Relaxed surfaces of ScC3Nb2TiN (P21/m)

Miller indices refer to the conventional cell with roughly a = 6.3 Å, b = 3.1 Å, c = 17.8 Å, beta = 90.1°. A slab's termination, or an adsorbate's site, needn't be the most stable one. Unless it was free, the lattice is the bulk crystal's, which may come from another functional.

A (001) slab (12 C, 4 N, 8 Nb, 4 Sc and 4 Ti atoms), relaxed in RPBE:
32
Lattice="3.1598 0 0 0 6.3164 0 0 0 30.6177" pbc="T T F"
Sc 0.79 0.8 7.509
N 2.37 2.364 7.494
Sc 0.79 3.928 7.509
N 2.37 5.522 7.501
C 0.79 0.804 9.729
Ti 2.37 2.365 9.73
C 0.79 3.923 9.729
Nb 2.37 5.52 9.737
C 2.37 2.362 11.94
Nb 0.79 0.787 11.959
Nb 0.79 3.941 11.968
C 2.37 5.525 11.98
C 0.79 0.764 14.221
Nb 2.37 2.355 14.203
C 0.79 3.969 14.208
Ti 2.37 5.534 14.195
Ti 0.79 0.777 16.423
C 2.37 2.341 16.41
Nb 0.79 3.956 16.415
C 2.37 5.547 16.397
C 0.79 0.786 18.638
Nb 2.37 2.369 18.649
C 0.79 3.949 18.678
Nb 2.37 5.523 18.659
Nb 0.79 0.79 20.881
C 2.37 2.387 20.888
Ti 0.79 3.945 20.887
C 2.37 5.506 20.888
N 0.79 0.788 23.117
Sc 2.37 2.383 23.109
N 0.79 3.947 23.124
Sc 2.37 5.511 23.108

A (001) slab with O added as an adsorbate (24 C, 8 N, 16 Nb, 1 O, 8 Sc and 8 Ti atoms), relaxed in RPBE with the first 32 atoms held:
65
Lattice="-6.3195 0 0 -3.1598 -6.3164 0 0 0 30.6177" pbc="T T F"
N -7.109 -3.952 6.244
N -3.95 -3.952 6.244
Sc -8.689 -5.516 6.259
Sc -5.53 -5.516 6.259
Sc -5.53 -2.388 6.259
Sc -2.37 -2.388 6.259
N -3.95 -0.794 6.251
N -0.79 -0.794 6.251
C -8.689 -5.512 8.479
C -5.53 -5.512 8.479
Ti -7.109 -3.951 8.48
Ti -3.95 -3.951 8.48
C -5.53 -2.393 8.479
C -2.37 -2.393 8.479
Nb -3.95 -0.796 8.487
Nb -0.79 -0.796 8.487
Nb -8.689 -5.529 10.709
Nb -5.53 -5.529 10.709
C -7.109 -3.955 10.69
C -3.95 -3.955 10.69
Nb -5.53 -2.375 10.718
Nb -2.37 -2.375 10.718
C -3.95 -0.792 10.73
C -0.79 -0.792 10.73
Ti -3.95 -0.783 12.945
Ti -0.79 -0.783 12.945
C -8.689 -5.552 12.971
C -5.53 -5.552 12.971
Nb -7.109 -3.962 12.953
Nb -3.95 -3.962 12.953
C -5.53 -2.347 12.958
C -2.37 -2.347 12.958
Ti -8.69 -5.539 15.168
Ti -5.529 -5.539 15.168
C -7.109 -3.978 15.166
C -3.95 -3.981 15.165
Nb -5.529 -2.364 15.156
Nb -2.37 -2.364 15.156
C -3.95 -0.767 15.151
C -0.79 -0.769 15.151
C -8.689 -5.531 17.41
C -5.53 -5.531 17.41
Nb -3.949 -3.952 17.387
Nb -7.109 -3.946 17.398
C -5.532 -2.368 17.429
C -2.367 -2.368 17.429
Nb -3.949 -0.789 17.4
Nb -0.79 -0.797 17.409
C -7.109 -3.964 19.641
C -0.79 -0.776 19.64
Nb -8.69 -5.526 19.731
Nb -5.529 -5.526 19.732
C -3.949 -3.933 19.661
Ti -5.503 -2.372 19.708
Ti -2.396 -2.372 19.709
C -3.949 -0.808 19.659
N -5.651 -2.369 21.66
N -2.247 -2.369 21.66
N -8.688 -5.528 21.85
N -5.53 -5.529 21.85
Sc -7.109 -3.946 21.867
Sc -0.79 -0.794 21.865
Sc -3.949 -3.801 22.191
Sc -3.949 -0.939 22.19
O -3.948 -2.371 23.564

A (001) slab with O added as an adsorbate (24 C, 8 N, 16 Nb, 1 O, 8 Sc and 8 Ti atoms), relaxed in RPBE with the first 32 atoms held:
65
Lattice="-6.3195 0 0 -3.1598 -6.3164 0 0 0 30.6177" pbc="T T F"
N -7.109 -3.952 6.244
N -3.95 -3.952 6.244
Sc -8.689 -5.516 6.259
Sc -5.53 -5.516 6.259
Sc -5.53 -2.388 6.259
Sc -2.37 -2.388 6.259
N -3.95 -0.794 6.251
N -0.79 -0.794 6.251
C -8.689 -5.512 8.479
C -5.53 -5.512 8.479
Ti -7.109 -3.951 8.48
Ti -3.95 -3.951 8.48
C -5.53 -2.393 8.479
C -2.37 -2.393 8.479
Nb -3.95 -0.796 8.487
Nb -0.79 -0.796 8.487
Nb -8.689 -5.529 10.709
Nb -5.53 -5.529 10.709
C -7.109 -3.955 10.69
C -3.95 -3.955 10.69
Nb -5.53 -2.375 10.718
Nb -2.37 -2.375 10.718
C -3.95 -0.792 10.73
C -0.79 -0.792 10.73
Ti -3.95 -0.783 12.945
Ti -0.79 -0.783 12.945
C -8.689 -5.552 12.971
C -5.53 -5.552 12.971
Nb -7.109 -3.962 12.953
Nb -3.95 -3.962 12.953
C -5.53 -2.347 12.958
C -2.37 -2.347 12.958
C -3.95 -0.77 15.146
C -0.79 -0.77 15.146
Ti -8.689 -5.542 15.173
Ti -5.53 -5.539 15.174
C -7.109 -3.974 15.161
C -3.95 -3.974 15.161
Nb -5.53 -2.36 15.169
Nb -2.37 -2.36 15.174
C -8.689 -5.529 17.387
C -5.53 -5.528 17.394
Nb -7.106 -3.954 17.401
Nb -3.953 -3.954 17.401
C -5.53 -2.366 17.435
C -2.37 -2.37 17.437
Nb -3.951 -0.783 17.414
Nb -0.789 -0.783 17.414
Nb -8.689 -5.517 19.642
Nb -5.53 -5.517 19.636
Ti -5.53 -2.37 19.647
Ti -2.37 -2.396 19.599
C -3.947 -0.809 19.645
C -0.793 -0.809 19.645
C -7.109 -3.921 19.653
C -3.95 -3.921 19.653
N -8.689 -5.564 21.809
N -5.53 -5.486 21.885
Sc -7.109 -3.918 21.942
Sc -3.95 -3.918 21.942
N -5.53 -2.349 21.877
N -2.37 -2.267 21.906
Sc -3.986 -0.751 21.855
Sc -0.754 -0.751 21.855
O -2.37 -3.089 23.16

A (001) slab (24 C, 8 N, 16 Nb, 8 Sc and 8 Ti atoms), relaxed in RPBE with the first 32 atoms held:
64
Lattice="-6.3195 0 0 -3.1598 -6.3164 0 0 0 30.6177" pbc="T T F"
N -7.109 -3.952 6.244
N -3.95 -3.952 6.244
Sc -8.689 -5.516 6.259
Sc -5.53 -5.516 6.259
Sc -5.53 -2.388 6.259
Sc -2.37 -2.388 6.259
N -3.95 -0.794 6.251
N -0.79 -0.794 6.251
C -8.689 -5.512 8.479
C -5.53 -5.512 8.479
Ti -7.109 -3.951 8.48
Ti -3.95 -3.951 8.48
C -5.53 -2.393 8.479
C -2.37 -2.393 8.479
Nb -3.95 -0.796 8.487
Nb -0.79 -0.796 8.487
Nb -8.689 -5.529 10.709
Nb -5.53 -5.529 10.709
C -7.109 -3.955 10.69
C -3.95 -3.955 10.69
Nb -5.53 -2.375 10.718
Nb -2.37 -2.375 10.718
C -3.95 -0.792 10.73
C -0.79 -0.792 10.73
Ti -3.95 -0.783 12.945
Ti -0.79 -0.783 12.945
C -8.689 -5.552 12.971
C -5.53 -5.552 12.971
Nb -7.109 -3.962 12.953
Nb -3.95 -3.962 12.953
C -5.53 -2.347 12.958
C -2.37 -2.347 12.958
C -3.95 -0.769 15.147
C -0.79 -0.769 15.147
Ti -8.689 -5.539 15.174
Ti -5.529 -5.539 15.174
C -7.109 -3.973 15.161
C -3.95 -3.973 15.161
Nb -5.53 -2.359 15.168
Nb -2.369 -2.359 15.168
C -8.689 -5.529 17.393
C -5.529 -5.529 17.393
Nb -7.109 -3.945 17.406
Nb -3.949 -3.945 17.406
C -5.529 -2.367 17.434
C -2.369 -2.367 17.434
Nb -3.949 -0.793 17.414
Nb -0.79 -0.793 17.414
Nb -8.689 -5.525 19.64
Nb -5.529 -5.526 19.64
C -7.109 -3.928 19.645
C -3.949 -3.928 19.645
Ti -5.529 -2.369 19.641
Ti -2.369 -2.369 19.641
C -3.949 -0.809 19.645
C -0.79 -0.809 19.645
N -8.689 -5.527 21.871
N -5.529 -5.527 21.871
Sc -7.109 -3.931 21.866
Sc -3.949 -3.93 21.867
N -5.529 -2.368 21.887
N -2.369 -2.368 21.886
Sc -3.949 -0.806 21.866
Sc -0.79 -0.806 21.866
